Relaxed point defects in K3TaNb2O9 (P-3)

Each is one defect in a periodic cell, named by the atoms that it adds and removes. Nearby atoms may have rearranged, and its site needn't be the most stable one. Unless it was free, the lattice is the bulk crystal's, which may come from another functional.

Ta in place of one O atom (K24Nb16O71Ta9, charge +1), loosely relaxed in r2SCAN:
120
Lattice="10.9015 0 0 5.4508 9.441 0 0 0 17.7292" pbc="T T T"
Ta 2.812 4.769 0.086
K 8.307 7.877 0.502
K 5.67 2.953 0.586
K 13.562 8.103 0.597
K 10.772 3.077 0.66
O 2.979 3.181 1.44
O 12.143 5.354 1.45
O 3.997 5.888 1.496
O 9.399 5.736 1.643
O 11.139 7.84 1.637
O 3.95 0.601 1.651
O 6.783 0.982 1.746
O 1.27 1.111 1.686
O 6.607 5.19 1.689
O 5.919 7.858 1.695
O 9.405 0.554 1.762
O 8.456 3.05 1.758
Nb 0.059 0.004 2.727
Nb 5.459 -0.001 2.721
Nb 8.174 4.686 2.722
Nb 13.654 4.791 2.72
Nb 2.748 1.586 3.017
Nb 5.508 6.319 3.02
Nb 10.877 6.309 2.981
Nb 8.207 1.543 3.191
O 4.346 1.139 4.049
O 2.328 3.205 3.962
O 9.712 5.143 4.031
O 4.286 5.194 4.013
O 12.444 5.834 4.006
O 10.453 7.871 4.026
O 1.621 0.434 4.058
O 6.991 0.373 4.131
O 9.83 1.119 4.136
O 7.775 3.175 4.135
O 7.061 5.866 4.052
O 5.093 7.916 4.057
K 5.437 3.167 5.425
K 10.911 3.195 5.408
K 13.668 7.832 5.413
K 8.173 7.87 5.403
K 0.032 0.015 6.409
K 13.61 4.719 6.38
K 8.177 4.755 6.4
K 10.873 9.428 6.395
O 3.096 0.001 7.684
O 6.557 1.999 7.707
O 12.001 2.066 7.702
O 3.889 2.743 7.704
O 9.336 2.757 7.7
O 5.872 4.665 7.715
O 11.298 4.723 7.687
O 14.762 6.724 7.697
O 9.307 6.782 7.675
O 6.63 7.433 7.68
O 12.104 7.47 7.688
O 14.06 9.412 7.699
Ta 2.685 1.598 8.711
Ta 8.167 1.574 8.699
Ta 5.457 6.276 8.707
Ta 10.897 6.335 8.692
Ta 5.423 3.129 9.025
Ta 10.875 3.196 9.014
Ta 8.158 7.894 8.99
Ta 13.644 7.863 9.009
O 2.231 0.049 9.987
O 7.824 0.026 10.026
O 4.214 1.989 10.031
O 9.683 2.051 10.023
O 6.997 2.636 10.035
O 12.47 2.752 10.025
O 5.025 4.74 10.031
O 10.453 4.809 10.002
O 7.003 6.704 9.998
O 12.443 6.718 10.013
O 4.33 7.396 10.019
O 9.78 7.508 9.974
K 10.816 0.032 11.274
K 5.527 0.057 11.294
K 8.118 4.659 11.255
K 13.627 4.759 11.399
K 2.639 1.431 12.326
K 5.497 6.38 12.336
K 10.738 6.406 12.281
K 8.247 1.57 12.36
O 8.299 6.235 13.449
O 6.648 8.516 13.518
O 9.472 8.904 13.527
O 5.885 1.521 13.644
O 11.118 1.629 13.628
O 9.255 3.727 13.58
O 12.143 8.276 13.639
O 6.429 4.272 13.659
O 14.835 8.958 13.657
O 14.117 6.153 13.875
O 3.614 3.355 13.951
O 11.636 4.918 14.203
Nb 8.191 7.825 14.515
Nb 5.366 3.008 14.716
Nb 13.718 7.801 14.719
Nb 10.866 3.157 14.815
Nb 8.084 4.636 14.842
Nb 0.056 0.027 14.949
Nb 10.962 9.331 14.95
Nb 13.341 4.548 15.069
O 8.01 6.265 15.903
O 9.69 8.277 15.911
O 7.03 8.758 15.944
O 5.137 1.474 16.031
O 6.825 3.585 15.991
O 15.18 8.394 16.036
O 12.491 8.84 16.036
O 10.882 1.578 16.136
O 9.526 3.918 16.084
O 13.462 6.214 16.423
O 3.981 3.919 16.483
K 10.693 6.182 17.003
K 2.685 1.394 17.069
K 8.278 1.579 17.1
K 5.685 6.405 17.094

Ta in place of one O atom (K24Nb16O71Ta9, charge +3), loosely relaxed in r2SCAN:
120
Lattice="10.9015 0 0 5.4508 9.441 0 0 0 17.7292" pbc="T T T"
Ta 13.611 4.765 0.027
K 5.63 3.05 0.633
K 10.749 3.025 0.613
K 8.193 7.889 0.568
K 13.57 8.08 0.651
O 2.925 3.163 1.347
O 12.128 5.314 1.347
O 3.983 5.739 1.37
O 3.909 0.585 1.658
O 1.23 1.036 1.663
O 6.659 5.243 1.691
O 9.413 5.8 1.685
O 5.787 7.819 1.685
O 11.156 7.875 1.683
O 9.357 0.57 1.767
O 6.735 1.057 1.768
O 8.477 3.084 1.774
Nb 5.441 0.046 2.742
Nb 8.198 4.703 2.745
Nb 13.618 4.743 2.658
Nb 5.441 9.423 2.737
Nb 2.689 1.53 3.006
Nb 5.525 6.302 3.037
Nb 10.835 6.378 3.039
Nb 8.184 1.568 3.215
O 2.219 3.203 3.855
O 4.279 5.091 3.879
O 12.515 5.919 3.868
O 1.584 0.39 4.05
O 4.297 1.176 4.04
O 6.958 0.408 4.145
O 9.802 1.099 4.145
O 7.778 3.204 4.148
O 9.73 5.161 4.065
O 7.056 5.886 4.075
O 5.035 7.877 4.056
O 10.413 7.911 4.07
K 5.445 3.156 5.444
K 10.892 3.16 5.442
K 13.634 7.86 5.446
K 8.154 7.869 5.483
K 13.613 4.71 6.409
K 5.458 9.439 6.447
K 10.881 9.436 6.443
K 8.176 4.727 6.451
O 6.579 2.025 7.683
O 12.039 2.036 7.692
O 3.911 2.725 7.692
O 9.368 2.717 7.684
O 5.849 4.686 7.701
O 11.302 4.688 7.695
O 9.296 6.748 7.713
O 14.749 6.728 7.697
O 6.63 7.442 7.714
O 12.082 7.432 7.696
O 8.573 9.405 7.711
O 14.029 9.393 7.686
Ta 2.722 1.574 8.706
Ta 8.174 1.563 8.681
Ta 5.441 6.287 8.712
Ta 10.889 6.289 8.71
Ta 5.45 3.141 9.007
Ta 10.897 3.142 9.008
Ta 8.164 7.868 9.033
Ta 13.614 7.857 9.007
O 2.312 0.038 10.031
O 7.767 0.025 10.005
O 4.254 2 10.024
O 9.708 1.984 10.005
O 1.589 2.698 10.024
O 7.041 2.677 10.007
O 5.046 4.741 10.03
O 10.494 4.745 10.024
O 6.965 6.724 10.039
O 12.424 6.712 10.029
O 4.293 7.389 10.029
O 9.755 7.404 10.037
K 2.727 4.721 11.27
K 8.154 4.709 11.256
K 10.909 9.435 11.261
K 16.335 9.425 11.266
K 8.182 1.551 12.215
K 2.715 1.557 12.259
K 5.444 6.278 12.276
K 10.892 6.292 12.27
O 5.94 1.521 13.648
O 11.313 1.539 13.65
O 9.256 3.568 13.615
O 8.559 6.221 13.579
O 6.539 8.326 13.598
O 9.389 9.019 13.58
O 6.588 4.286 13.674
O 12.054 8.267 13.692
O 14.755 9.086 13.71
O 3.803 3.474 13.873
O 12.068 4.332 13.862
O 14.126 6.271 13.887
Nb 8.172 7.854 14.516
Nb 10.788 3.103 14.641
Nb 5.495 3.036 14.679
Nb 13.659 7.93 14.744
Nb 0.028 0 15.005
Nb 8.134 4.716 14.981
Nb 13.604 4.694 15.025
Nb 10.906 9.381 14.985
O 5.184 1.552 16.04
O 10.66 1.637 16.048
O 9.678 4.128 16.027
O 7.902 6.334 15.96
O 9.624 8.362 15.955
O 7.011 8.847 15.971
O 6.887 3.65 16.051
O 15.139 8.397 16.081
O 12.446 8.876 16.077
O 4.055 4.026 16.412
O 13.364 6.256 16.386
K 2.759 1.376 17.088
K 10.668 6.344 17.105
K 5.632 6.404 17.123
K 8.188 1.578 17.175

Ta in place of one O atom (K24Nb16O71Ta9, charge +5), loosely relaxed in r2SCAN:
120
Lattice="10.9015 0 0 5.4508 9.441 0 0 0 17.7292" pbc="T T T"
Ta 13.62 4.877 0.298
K 8.197 7.94 0.537
K 5.615 2.957 0.555
K 10.747 2.999 0.615
K 13.534 8.193 0.555
O 3.929 0.602 1.636
O 1.273 1.053 1.648
O 2.951 3.282 1.633
O 12.117 5.184 1.622
O 3.798 5.793 1.584
O 9.404 0.595 1.7
O 6.764 0.996 1.7
O 8.446 3.084 1.711
O 6.522 5.165 1.72
O 9.326 5.832 1.684
O 5.811 7.792 1.692
O 11.168 7.819 1.655
Nb 0.004 0 2.703
Nb 5.474 0.005 2.703
Nb 8.129 4.671 2.708
Nb 2.736 1.499 3.011
Nb 10.766 6.337 3.023
Nb 5.526 6.342 3.077
Nb 8.189 1.554 3.161
Nb 13.56 4.695 3.166
O 1.61 0.362 4.013
O 4.333 1.142 4.014
O 9.69 5.098 4.016
O 5.005 7.911 4.041
O 10.385 7.883 4.026
O 6.977 0.372 4.083
O 9.818 1.119 4.083
O 2.252 3.123 4.121
O 7.734 3.182 4.089
O 4.286 5.11 4.051
O 7.06 5.931 4.058
O 12.426 5.899 4.084
K 5.465 3.095 5.501
K 10.824 3.16 5.5
K 8.168 7.886 5.505
K 13.645 7.901 5.509
K 0.038 0.003 6.467
K 8.158 4.759 6.47
K 10.876 9.413 6.464
K 2.723 4.711 6.639
O 6.581 2.013 7.677
O 12.055 2.066 7.676
O 3.936 2.691 7.686
O 9.366 2.738 7.672
O 5.83 4.682 7.696
O 11.27 4.706 7.678
O 9.315 6.779 7.689
O 14.772 6.768 7.701
O 6.646 7.418 7.694
O 12.105 7.437 7.697
O 8.549 9.407 7.689
O 14.047 9.403 7.68
Ta 2.726 1.572 8.7
Ta 8.184 1.573 8.66
Ta 5.447 6.288 8.714
Ta 10.894 6.306 8.701
Ta 5.457 3.137 9.008
Ta 10.908 3.155 8.995
Ta 8.164 7.872 9.013
Ta 13.63 7.876 9.018
O 2.33 0.039 10.021
O 7.807 0.047 10.009
O 4.254 2.01 10.027
O 9.722 2.003 9.983
O 1.594 2.693 10.015
O 7.053 2.687 9.99
O 5.055 4.74 10.032
O 10.54 4.755 10.022
O 6.956 6.747 10.035
O 12.419 6.749 10.034
O 4.293 7.375 10.047
O 9.74 7.384 10.028
K 10.898 0.003 11.212
K 8.18 4.74 11.156
K 13.609 4.734 11.184
K 10.93 9.408 11.183
K 8.23 1.662 12.119
K 2.743 1.552 12.204
K 5.468 6.285 12.235
K 10.853 6.269 12.215
O 5.994 1.425 13.501
O 9.344 3.633 13.544
O 6.672 4.215 13.506
O 8.538 6.227 13.535
O 12.026 8.214 13.622
O 6.535 8.326 13.602
O 9.373 9.017 13.563
O 14.795 9.22 13.604
O 11.414 1.567 13.662
O 12.124 4.388 13.814
O 3.809 3.453 14.019
O 14.181 6.294 14.128
Nb 5.608 2.95 14.476
Nb 8.168 7.844 14.493
Nb 10.837 3.126 14.598
Nb 13.687 8.1 14.576
Nb 8.151 4.714 14.894
Nb 10.885 9.342 14.932
Nb 0.085 0.026 15.009
Nb 13.578 4.669 15.04
O 5.144 1.557 15.895
O 6.836 3.627 15.915
O 7.869 6.303 15.915
O 9.679 8.288 15.927
O 10.702 1.662 16.031
O 9.643 4.094 15.982
O 15.156 8.379 15.988
O 7.06 8.877 15.972
O 12.532 8.969 15.953
O 13.162 6.047 16.621
O 3.748 3.99 16.677
K 2.762 1.444 17.091
K 8.227 1.658 17.105
K 10.569 6.249 17.147
K 5.625 6.401 17.128

Ta in place of one O atom (K24Nb16O71Ta9, charge +7), loosely relaxed in r2SCAN:
120
Lattice="10.9015 0 0 5.4508 9.441 0 0 0 17.7292" pbc="T T T"
K 5.594 2.963 0.548
Ta 13.635 4.968 0.48
K 13.476 8.284 0.471
K 10.726 2.964 0.61
K 8.266 7.956 0.559
O 3.812 5.997 1.524
O 12.11 5.109 1.615
O 3.933 0.595 1.7
O 9.423 0.596 1.664
O 6.764 1.017 1.694
O 1.293 1.156 1.717
O 8.461 3.106 1.706
O 3.088 3.39 1.67
O 9.321 5.848 1.719
O 5.94 7.826 1.728
O 11.198 7.807 1.695
O 6.485 5.14 1.757
Nb 5.515 0.007 2.728
Nb 10.909 0.034 2.691
Nb 8.116 4.676 2.723
Nb 2.757 1.427 3.122
Nb 5.564 6.402 3.1
Nb 10.736 6.358 3.088
Nb 8.207 1.574 3.153
Nb 13.571 4.639 3.285
O 1.655 0.257 4.038
O 9.861 1.18 4.045
O 4.316 5.093 4.017
O 9.67 5.107 4.048
O 4.912 7.951 3.995
O 7.021 0.371 4.072
O 4.383 1.13 4.066
O 7.726 3.189 4.08
O 12.434 5.909 4.069
O 7.077 5.994 4.072
O 10.379 7.897 4.067
O 2.23 3.081 4.188
K 5.477 3.106 5.509
K 10.804 3.169 5.538
K 13.617 7.89 5.519
K 8.209 7.852 5.574
K 8.14 4.733 6.505
K 5.47 9.43 6.477
K 10.902 9.414 6.5
K 2.727 4.709 6.709
O 6.586 2.046 7.634
O 14.01 9.397 7.644
O 12.065 2.034 7.683
O 3.938 2.664 7.667
O 9.379 2.716 7.661
O 5.789 4.699 7.661
O 11.269 4.665 7.696
O 9.314 6.738 7.709
O 14.772 6.792 7.674
O 6.654 7.423 7.695
O 12.093 7.389 7.687
O 8.575 9.378 7.705
Ta 8.171 1.57 8.624
Ta 2.741 1.546 8.698
Ta 5.437 6.304 8.694
Ta 10.894 6.262 8.713
Ta 10.91 3.109 9.005
Ta 5.456 3.152 8.975
Ta 8.175 7.843 9.025
Ta 13.608 7.871 8.992
O 7.05 2.699 9.95
O 2.408 0.015 10.048
O 7.753 0.041 9.96
O 4.255 2.046 10.021
O 9.7 1.97 9.973
O 1.58 2.618 10.037
O 5.069 4.752 10.01
O 12.41 6.746 10.035
O 6.933 6.76 10.039
O 4.267 7.376 10.031
O 10.584 4.706 10.053
O 9.723 7.3 10.058
K 2.722 4.702 11.057
K 8.182 4.737 11.096
K 5.488 9.435 11.137
K 10.871 9.382 11.082
K 8.125 1.577 12.011
K 2.795 1.545 12.169
K 5.465 6.284 12.163
K 10.884 6.254 12.183
O 5.913 1.44 13.423
O 9.181 3.451 13.502
O 6.639 4.251 13.488
O 9.393 8.982 13.519
O 11.468 1.54 13.63
O 8.599 6.178 13.551
O 12.052 8.177 13.594
O 6.556 8.263 13.609
O 14.821 9.297 13.566
O 3.774 3.585 14.024
O 14.33 6.322 14.142
Nb 5.571 2.97 14.406
O 11.976 4.432 14.397
Nb 10.645 2.993 14.511
Nb 8.219 7.813 14.468
Nb 13.722 8.186 14.509
Nb 8.09 4.721 14.901
Nb 10.897 9.361 14.864
Nb 5.607 9.41 14.982
Nb 13.662 4.85 15.077
O 5.118 1.575 15.827
O 12.627 9.123 15.837
O 6.745 3.667 15.892
O 9.604 4.061 15.936
O 7.866 6.306 15.92
O 9.751 8.274 15.887
O 15.228 8.313 15.917
O 10.619 1.645 15.972
O 7.136 8.92 15.955
O 3.513 3.939 16.702
O 13.066 6.011 16.655
K 8.181 1.75 17.12
K 2.844 1.406 17.171
K 10.501 6.215 17.16
K 5.683 6.439 17.199

Ta in place of one O atom (K24Nb16O71Ta9, charge -1, atomic moments summing to 1.7 μB), loosely relaxed in r2SCAN:
120
Lattice="10.9015 0 0 5.4508 9.441 0 0 0 17.7292" pbc="T T T"
K 5.649 2.99 0.632
K 8.326 7.969 0.584
K 13.541 8.092 0.621
K 10.865 2.994 0.653
O 2.749 3.188 1.299
O 12.278 5.541 1.414
O 4.186 5.61 1.435
O 1.319 0.899 1.635
O 4.122 0.877 1.573
O 6.749 5.18 1.669
O 9.5 5.726 1.656
O 5.898 7.787 1.716
O 11.029 7.919 1.651
O 9.446 0.549 1.799
O 6.847 0.986 1.778
O 8.576 3.062 1.799
Nb 2.79 4.73 2.698
Nb 5.432 0.064 2.821
Nb 8.272 4.702 2.779
Nb 5.511 9.371 2.837
Nb 2.747 1.584 2.875
Nb 5.519 6.222 2.942
Nb 10.953 6.371 2.966
Nb 8.223 1.552 3.176
O 2.209 3.185 3.877
O 4.291 5.128 4.024
O 7.078 5.837 4.049
O 12.511 5.794 3.98
O 1.522 0.477 4.079
O 4.177 0.988 4.127
O 9.759 5.232 4.078
O 5.055 7.818 4.057
O 10.647 7.874 4.129
O 6.928 0.536 4.217
O 9.767 1.01 4.215
O 7.868 3.206 4.172
K 10.876 3.154 5.35
K 8.217 7.912 5.296
K 13.618 7.869 5.345
K 5.468 3.069 5.358
K 13.606 4.704 6.293
K 8.165 4.788 6.373
K 5.487 9.408 6.393
K 10.848 9.412 6.404
O 3.071 -0.001 7.684
O 6.527 1.972 7.728
O 11.96 2.046 7.71
O 3.858 2.744 7.709
O 9.295 2.774 7.719
O 5.866 4.645 7.72
O 11.302 4.717 7.693
O 14.75 6.706 7.697
O 9.305 6.784 7.673
O 6.629 7.408 7.674
O 12.1 7.47 7.691
O 14.066 9.411 7.718
Ta 2.653 1.595 8.709
Ta 8.146 1.566 8.713
Ta 5.448 6.261 8.701
Ta 10.892 6.331 8.688
Ta 5.397 3.12 9.028
Ta 10.846 3.196 9.014
Ta 8.149 7.89 8.982
Ta 13.637 7.852 9.008
O 2.196 0.04 9.98
O 7.791 0.01 10.031
O 4.189 1.974 10.03
O 9.665 2.038 10.029
O 6.973 2.632 10.048
O 12.446 2.756 10.023
O 4.999 4.733 10.031
O 10.406 4.812 9.992
O 7.001 6.691 9.992
O 12.443 6.693 10.007
O 4.333 7.404 10.009
O 9.783 7.535 9.961
K 10.794 0.031 11.302
K 8.08 4.656 11.301
K 5.517 0.097 11.356
K 13.579 4.734 11.486
K 10.71 6.454 12.279
K 2.597 1.413 12.352
K 8.233 1.542 12.42
K 5.48 6.415 12.363
O 8.321 6.273 13.466
O 6.659 8.52 13.521
O 11.069 1.59 13.59
O 9.195 3.723 13.564
O 14.824 8.92 13.648
O 9.469 8.956 13.557
O 5.897 1.585 13.719
O 6.381 4.365 13.734
O 12.106 8.279 13.664
O 14.129 6.134 13.835
O 11.711 4.747 13.895
O 3.578 3.263 13.964
Nb 8.207 7.858 14.552
Nb 13.694 7.744 14.724
Nb 5.338 3.098 14.816
Nb 10.861 3.147 14.76
Nb 0.023 0.001 14.939
Nb 8.098 4.661 14.863
Nb 13.305 4.497 15.033
Nb 10.982 9.404 14.985
O 8.074 6.297 15.929
O 9.686 8.359 15.945
O 6.908 3.588 16.023
O 15.177 8.335 16.028
O 7.009 8.746 15.952
O 12.513 8.915 16.04
O 5.125 1.537 16.092
O 10.863 1.561 16.103
O 9.581 3.961 16.054
O 13.313 6.23 16.327
O 4.179 4.158 16.386
K 2.672 1.403 17.023
K 10.654 6.228 17.041
K 5.75 6.396 17.106
K 8.292 1.61 17.159
Ta 2.772 4.788 17.712

Ta in place of one O atom (K24Nb16O71Ta9, charge -3), loosely relaxed in r2SCAN:
120
Lattice="10.9015 0 0 5.4508 9.441 0 0 0 17.7292" pbc="T T T"
K 5.509 3.181 0.592
K 8.096 7.773 0.561
K 13.741 7.838 0.62
K 10.63 2.988 0.755
O 2.731 3.126 1.058
O 12.223 5.251 1.243
O 3.882 0.492 1.573
O 4.21 5.606 1.636
O 1.156 1.03 1.652
O 9.478 5.721 1.689
O 11.271 7.894 1.656
O 6.653 1.149 1.816
O 6.771 5.301 1.782
O 5.778 7.798 1.816
O 9.308 0.524 1.863
O 8.402 3.067 1.867
Nb 2.78 4.579 2.57
Nb 5.34 0.073 2.707
Nb 2.681 1.801 2.794
Nb 8.254 4.7 2.863
Nb 10.952 6.366 2.92
Nb 5.503 9.415 2.856
Nb 5.467 6.206 3.128
Nb 8.157 1.51 3.227
O 12.733 3.27 3.833
O 12.606 5.976 3.751
O 4.24 1.253 3.951
O 10.393 7.912 3.988
O 1.529 0.515 4.054
O 4.246 5.039 4.076
O 9.8 5.218 4.106
O 6.887 0.429 4.193
O 7.045 5.704 4.207
O 5.137 7.802 4.208
O 9.708 0.943 4.266
O 7.952 3.15 4.286
K 8.097 7.903 5.282
K 13.662 7.876 5.348
K 5.524 3.11 5.355
K 10.711 3.082 5.395
K 13.524 4.644 6.189
K 10.79 9.409 6.324
K 8.214 4.795 6.432
K 5.524 9.425 6.407
O 6.546 1.928 7.733
O 11.989 2.053 7.703
O 3.866 2.74 7.689
O 9.319 2.778 7.749
O 5.895 4.634 7.699
O 11.31 4.725 7.694
O 14.734 6.664 7.697
O 9.328 6.804 7.676
O 6.633 7.403 7.684
O 12.103 7.503 7.679
O 8.522 9.417 7.686
O 14.111 9.42 7.725
Ta 2.681 1.575 8.705
Ta 8.169 1.572 8.743
Ta 5.448 6.245 8.69
Ta 10.917 6.344 8.688
Ta 5.422 3.112 9.001
Ta 10.886 3.184 9.028
Ta 8.15 7.861 9.014
Ta 13.667 7.878 8.997
O 2.201 0.016 9.985
O 7.787 0.033 10.026
O 4.251 1.919 9.981
O 9.713 2.023 10.047
O 1.59 2.729 10.013
O 7.027 2.714 10.016
O 4.959 4.721 9.977
O 10.491 4.806 10.002
O 7.03 6.607 9.976
O 12.455 6.743 9.99
O 4.381 7.455 9.974
O 9.779 7.483 9.987
K 5.506 0.008 11.377
K 8.276 4.637 11.417
K 13.553 4.77 11.357
K 10.826 0.046 11.512
K 2.844 1.599 12.422
K 5.52 6.123 12.392
K 10.894 6.413 12.416
K 8.071 1.688 12.545
O 13.993 6.523 13.415
O 4.024 3.739 13.467
O 9.378 8.882 13.532
O 5.674 1.556 13.618
O 6.745 4.097 13.62
O 12.006 4.432 13.646
O 8.534 6.177 13.557
O 6.516 8.268 13.597
O 12.072 8.413 13.652
O 9.441 3.517 13.835
O 14.781 9.262 13.826
O 11.781 1.583 14.073
Nb 8.104 7.805 14.59
Nb 13.643 4.797 14.673
Nb 5.409 3.173 14.757
Nb 13.689 7.842 14.798
Nb 8.308 4.606 14.929
Nb 10.895 9.43 14.919
Nb 10.911 0.13 15.045
Nb 11.284 3.322 15.208
O 5.22 1.604 16.049
O 7.971 6.324 15.956
O 9.563 8.479 15.953
O 6.923 8.727 16.027
O 6.922 3.711 16.057
O 13.261 6.258 16.14
O 15.146 8.233 16.072
O 12.398 8.888 16.064
O 10.505 1.581 16.226
O 4.084 4.05 16.164
O 9.757 4.272 16.222
K 2.792 1.213 16.992
K 5.608 6.239 17.101
K 10.693 6.517 17.099
K 8.062 1.552 17.191
Ta 13.175 4.414 17.177

Ta in place of one O atom (K24Nb16O71Ta9, charge +2, atomic moments summing to 0.8 μB), loosely relaxed in r2SCAN:
120
Lattice="10.9015 0 0 5.4508 9.441 0 0 0 17.7292" pbc="T T T"
Ta 2.767 4.772 0.093
K 8.264 7.884 0.527
K 5.639 2.973 0.598
K 13.551 8.101 0.626
K 10.761 3.055 0.676
O 2.961 3.171 1.404
O 12.123 5.331 1.415
O 3.982 5.836 1.438
O 3.931 0.595 1.657
O 1.256 1.078 1.684
O 6.613 5.197 1.691
O 9.394 5.75 1.657
O 5.868 7.839 1.691
O 11.128 7.842 1.654
O 9.386 0.559 1.763
O 6.761 0.997 1.751
O 8.451 3.053 1.759
Nb 5.447 0.007 2.728
Nb 8.173 4.682 2.723
Nb 13.636 4.773 2.69
Nb 5.479 9.434 2.731
Nb 2.724 1.556 3.025
Nb 5.521 6.314 3.032
Nb 10.849 6.327 3.012
Nb 8.191 1.546 3.201
O 2.287 3.203 3.918
O 4.287 5.148 3.949
O 12.472 5.875 3.947
O 9.715 5.131 4.039
O 10.425 7.876 4.045
O 1.602 0.413 4.063
O 6.976 0.371 4.133
O 4.327 1.142 4.051
O 9.816 1.114 4.138
O 7.759 3.18 4.135
O 7.065 5.883 4.057
O 5.064 7.9 4.057
K 5.433 3.159 5.439
K 10.911 3.176 5.427
K 13.658 7.839 5.432
K 8.165 7.873 5.444
K 0.023 0.01 6.428
K 8.182 4.74 6.418
K 13.615 4.719 6.392
K 10.881 9.431 6.416
O 6.572 2.009 7.701
O 12.019 2.059 7.699
O 3.901 2.737 7.701
O 9.354 2.739 7.695
O 5.869 4.67 7.711
O 11.303 4.713 7.688
O 14.765 6.724 7.7
O 9.306 6.77 7.686
O 6.634 7.437 7.692
O 12.105 7.456 7.691
O 8.56 9.432 7.694
O 14.051 9.403 7.697
Ta 2.7 1.592 8.71
Ta 8.177 1.568 8.696
Ta 5.46 6.278 8.709
Ta 10.898 6.322 8.694
Ta 5.437 3.131 9.02
Ta 10.888 3.182 9.011
Ta 8.165 7.888 9.003
Ta 13.641 7.858 9.011
O 2.256 0.047 10.001
O 7.825 0.023 10.027
O 4.228 1.996 10.03
O 9.695 2.037 10.02
O 7.012 2.636 10.031
O 1.579 2.737 10.026
O 5.051 4.737 10.035
O 10.471 4.793 10.007
O 6.999 6.712 10.011
O 12.438 6.72 10.02
O 4.323 7.384 10.027
O 9.778 7.481 9.99
K 8.137 4.668 11.236
K 5.515 0.041 11.267
K 10.831 0.02 11.267
K 13.636 4.751 11.349
K 2.663 1.464 12.292
K 8.223 1.586 12.303
K 5.509 6.342 12.3
K 10.773 6.382 12.26
O 8.359 6.218 13.474
O 6.607 8.473 13.543
O 9.448 8.922 13.533
O 5.891 1.507 13.636
O 9.275 3.687 13.606
O 6.48 4.252 13.647
O 11.205 1.64 13.661
O 12.128 8.261 13.66
O 14.814 9.05 13.695
O 3.676 3.415 13.906
O 14.19 6.221 13.901
O 11.801 4.737 14.032
Nb 8.177 7.828 14.5
Nb 5.394 2.998 14.692
Nb 13.719 7.873 14.734
Nb 10.841 3.174 14.788
Nb 8.076 4.651 14.871
Nb 0.06 0.042 14.987
Nb 13.46 4.642 15.046
Nb 10.941 9.329 14.957
O 7.956 6.272 15.907
O 9.672 8.274 15.91
O 5.132 1.484 16.02
O 6.82 3.601 16
O 7.035 8.789 15.952
O 10.838 1.62 16.134
O 9.551 3.969 16.082
O 15.173 8.433 16.07
O 12.479 8.858 16.051
O 13.45 6.241 16.413
O 3.961 3.926 16.457
K 2.698 1.396 17.084
K 8.252 1.589 17.131
K 10.669 6.224 17.056
K 5.655 6.409 17.107

Ta in place of one O atom (K24Nb16O71Ta9, charge +4, atomic moments summing to 0.9 μB), loosely relaxed in r2SCAN:
120
Lattice="10.9015 0 0 5.4508 9.441 0 0 0 17.7292" pbc="T T T"
Ta 13.62 4.819 0.317
K 5.618 2.97 0.564
K 10.745 2.985 0.609
K 8.178 7.931 0.573
K 13.54 8.153 0.55
O 3.834 5.821 1.529
O 2.949 3.205 1.565
O 12.058 5.195 1.578
O 3.932 0.583 1.666
O 9.389 0.58 1.712
O 1.269 1.041 1.674
O 6.753 1.005 1.715
O 8.45 3.088 1.721
O 6.519 5.17 1.748
O 9.32 5.837 1.714
O 5.793 7.793 1.713
O 11.19 7.811 1.699
Nb 5.47 -0.001 2.721
Nb 8.13 4.679 2.721
Nb 5.451 9.436 2.716
Nb 13.563 4.722 3.005
Nb 2.726 1.502 3.058
Nb 5.517 6.336 3.121
Nb 10.78 6.329 3.08
Nb 8.184 1.557 3.167
O 1.596 0.359 4.049
O 4.333 1.127 4.049
O 4.281 5.128 4.034
O 6.983 0.373 4.1
O 9.815 1.133 4.091
O 2.266 3.131 4.066
O 7.724 3.179 4.1
O 9.669 5.101 4.053
O 7.063 5.929 4.091
O 12.404 5.864 4.09
O 5.01 7.923 4.075
O 10.387 7.886 4.065
K 5.444 3.123 5.471
K 10.871 3.173 5.466
K 8.166 7.884 5.519
K 13.625 7.865 5.489
K 0.013 0.022 6.448
K 5.443 0.001 6.449
K 2.726 4.707 6.534
K 8.158 4.729 6.455
O 6.597 2.042 7.664
O 12.074 2.055 7.671
O 3.945 2.71 7.683
O 9.391 2.726 7.659
O 5.835 4.708 7.695
O 11.293 4.706 7.681
O 9.287 6.751 7.712
O 14.743 6.759 7.71
O 12.077 7.45 7.703
O 6.623 7.455 7.716
O 8.582 9.402 7.707
O 14.029 9.403 7.673
Ta 2.748 1.577 8.697
Ta 8.194 1.581 8.654
Ta 5.43 6.306 8.718
Ta 10.882 6.299 8.704
Ta 10.926 3.147 8.985
Ta 5.471 3.157 8.999
Ta 8.156 7.876 9.032
Ta 13.608 7.885 9.017
O 2.342 0.052 10.032
O 7.785 0.063 10.001
O 4.285 2.009 10.015
O 9.743 1.984 9.97
O 1.616 2.702 10.004
O 7.08 2.724 9.973
O 10.541 4.741 10.017
O 5.054 4.751 10.03
O 12.4 6.761 10.038
O 9.725 7.368 10.046
O 6.935 6.766 10.052
O 4.271 7.389 10.05
K 8.194 4.779 11.176
K 13.604 4.755 11.188
K 5.464 9.432 11.235
K 10.915 9.399 11.207
K 8.24 1.698 12.127
K 2.76 1.615 12.215
K 10.885 6.246 12.239
K 5.436 6.258 12.261
O 5.998 1.457 13.508
O 9.398 3.68 13.54
O 6.728 4.217 13.516
O 12.184 4.288 13.649
O 8.572 6.255 13.553
O 6.516 8.291 13.617
O 11.982 8.266 13.603
O 9.339 9.067 13.588
O 14.764 9.217 13.598
O 11.434 1.52 13.661
O 3.87 3.515 13.983
O 14.014 6.282 13.994
Nb 5.636 2.984 14.497
Nb 8.161 7.857 14.517
Nb 10.907 3.12 14.577
Nb 13.657 8.072 14.551
Nb 8.211 4.722 14.909
Nb 10.879 9.368 14.933
Nb 0.058 0.007 15.01
Nb 13.534 4.64 15.023
O 5.188 1.584 15.914
O 6.883 3.656 15.936
O 7.898 6.314 15.931
O 9.664 8.331 15.946
O 10.687 1.641 16.021
O 9.717 4.123 15.974
O 15.134 8.308 15.955
O 7.027 8.86 15.99
O 12.511 8.927 15.954
O 3.686 3.912 16.635
O 13.132 5.971 16.569
K 2.78 1.401 17.112
K 8.212 1.63 17.117
K 5.639 6.382 17.149
K 10.583 6.295 17.184
